Relaxed structures: GaSb/AlAs0.4375Sb0.5625 on GaSb(001)

Each layer is strained to the substrate's lattice, and an alloy is one quasirandom cell.

A superlattice of the two layers (Al24As9Ga24Sb39), relaxed in r2SCAN:
96
Lattice="8.6394 0 0 0 8.6394 0 0 0 35.6551" pbc="T T T"
Ga 0.026 4.228 0.735
Ga 4.326 0.007 0.849
Ga 8.636 0.079 0.782
Ga 4.296 4.309 0.796
Sb 2.145 0.015 2.325
Sb 6.497 0.016 2.332
Sb 2.146 4.298 2.315
Sb 6.494 4.301 2.269
Ga 6.481 2.174 3.841
Ga 2.137 6.475 3.818
Ga 6.506 6.462 3.806
Ga 2.16 2.159 3.856
Sb 4.324 6.474 5.318
Sb 4.324 2.164 5.363
Sb 8.637 2.165 5.366
Sb 8.638 6.474 5.361
Ga 8.638 -0.001 6.877
Ga 0.001 4.32 6.884
Ga 4.32 4.329 6.869
Ga 4.323 8.629 6.863
Sb 2.164 4.323 8.394
Sb 6.477 4.323 8.394
Sb 2.163 8.637 8.395
Sb 6.477 8.636 8.395
Ga 2.162 2.164 9.916
Ga 6.479 2.161 9.913
Ga 2.161 6.476 9.919
Ga 6.48 6.479 9.916
Sb 4.323 2.167 11.435
Sb 8.638 2.166 11.44
Sb 4.323 6.475 11.436
Sb 8.637 6.475 11.436
Ga 4.318 0.001 12.941
Ga 0.003 8.636 12.95
Ga 4.33 4.321 12.968
Ga 8.629 4.325 12.974
Sb 2.164 4.326 14.474
Sb 6.475 4.326 14.518
Sb 2.165 8.637 14.464
Sb 6.475 8.636 14.457
Ga 6.48 2.13 16.001
Ga 2.159 2.16 15.976
Ga 2.175 6.484 15.995
Ga 6.464 6.514 16.023
Sb 0.011 2.136 17.508
Sb 4.307 2.134 17.511
Sb 0.013 6.51 17.51
Sb 4.306 6.506 17.566
Al 4.331 4.293 19.035
Al 8.629 4.324 18.993
Al 0.096 0.003 19.095
Al 4.217 0.029 19.131
As 2.138 0.03 20.527
Sb 2.142 4.305 20.518
Sb 6.494 0.021 20.567
Sb 6.5 4.297 20.578
Al 2.149 6.59 21.903
Al 2.074 2.067 21.986
Al 6.482 6.486 22.08
Al 6.595 2.151 22.155
As 0.077 2.14 23.482
Sb 4.272 2.145 23.509
Sb 0.062 6.492 23.526
Sb 4.25 6.496 23.522
Al 0.117 0.123 24.941
Al 0.13 4.19 24.919
Al 4.177 4.312 25.039
Al 4.191 0.009 25.065
As 2.113 0.036 26.423
Sb 6.512 0.036 26.39
As 2.112 4.282 26.419
Sb 6.511 4.284 26.391
Al 2.051 6.479 27.687
Al 2.14 2.159 27.783
Al 6.616 6.494 27.866
Al 6.484 2.145 27.964
As 0.053 2.147 29.18
As 4.256 2.137 29.166
As 0.073 6.498 29.189
Sb 4.276 6.491 29.185
Al 0.118 0.015 30.529
Al 0.043 4.314 30.453
Al 4.186 0.123 30.627
Al 4.282 4.186 30.556
Sb 6.506 0.041 31.98
As 2.116 0.052 32.028
Sb 6.517 4.273 31.992
Sb 2.125 4.29 32.071
Al 2.153 6.608 33.402
Al 2.033 2.053 33.532
Al 6.478 6.484 33.457
Al 6.622 2.147 33.59
As 0.022 2.128 35.004
Sb 4.313 2.133 34.954
Sb 0.012 6.499 34.963
Sb 4.301 6.504 34.964
